Relaxed structures: I4/mmm Th2N2Te(101) on P42/nmc ZrO2(101)

3 cells of Th2N2Te(101) on 4 of ZrO2(101), with [13-1] along [1-2-1]; the film is strained by +4.9% and +2.9% in the plane and −1.5% along its normal. The learned potential PET-MAD placed the film on the substrate, for up to three pairs of terminations. DFT then relaxed up to 6 Å on each side of the interface, with the rest of the substrate held and the rest of the film rigid, and the same atoms of each slab alone.

The strained slab of I4/mmm Th2N2Te(101) alone (30 N, 15 Te and 30 Th atoms), relaxed in r2SCAN+rVV10:
75
Lattice="7.1917 6.3232 0 -7.1917 6.3232 0 0 0 30.72" pbc="T T F"
Th -1.596 5.026 6.611
Th 5.595 7.134 6.611
Th -1.596 9.241 6.611
N -0.678 2.917 6.744
N -0.678 7.133 6.744
N -0.678 11.348 6.744
Te 3.123 5.021 7.687
Te -4.068 7.129 7.687
Te 3.123 9.236 7.687
N -0.849 0.81 8.661
N -0.849 5.025 8.661
N -0.849 9.241 8.661
Th 0.214 2.918 8.889
Th 0.214 7.133 8.889
Th 0.214 11.349 8.889
Th -2.599 5.024 10.244
Th 4.593 7.132 10.244
Th -2.599 9.24 10.244
N -1.478 2.918 10.55
N 5.713 5.026 10.55
N -1.478 7.134 10.55
Te 1.82 5.029 11.504
Te -5.372 7.137 11.504
Te 1.82 9.245 11.504
N -2.074 5.038 12.477
N 5.118 7.146 12.477
N -2.074 9.254 12.477
Th -1.018 2.902 12.842
Th -1.018 7.118 12.842
Th -1.018 11.333 12.842
Th -3.806 5.068 14.029
Th 3.386 7.176 14.029
Th -3.806 9.283 14.029
N -2.757 2.925 14.389
N 4.435 5.033 14.389
N -2.757 7.141 14.389
Te 0.536 0.814 15.356
Te 0.536 5.029 15.356
Te 0.536 9.245 15.356
N -3.357 5.038 16.329
N 3.835 7.146 16.329
N -3.357 9.254 16.329
Th -2.302 2.902 16.693
Th 4.89 5.01 16.693
Th -2.302 7.118 16.693
Th 2.102 2.96 17.881
Th -5.09 5.068 17.881
Th 2.102 7.176 17.881
N 3.151 5.033 18.241
N -4.04 7.14 18.241
N 3.151 9.248 18.241
Te -0.747 0.814 19.208
Te -0.747 5.029 19.208
Te -0.747 9.245 19.208
N 2.566 2.939 20.168
N -4.626 5.047 20.168
N 2.566 7.155 20.168
Th 3.689 5.048 20.443
Th -3.503 7.155 20.443
Th 3.689 9.263 20.443
Th 0.884 2.938 21.835
Th 0.884 7.154 21.835
Th 0.884 11.369 21.835
N 1.965 5.046 22.064
N -5.227 7.154 22.064
N 1.965 9.261 22.064
Te -1.974 5.057 23.055
Te 5.218 7.164 23.055
Te -1.974 9.272 23.055
N 1.785 2.938 23.992
N -5.407 5.046 23.992
N 1.785 7.154 23.992
Th 2.694 5.051 24.09
Th -4.497 7.159 24.09
Th 2.694 9.266 24.09
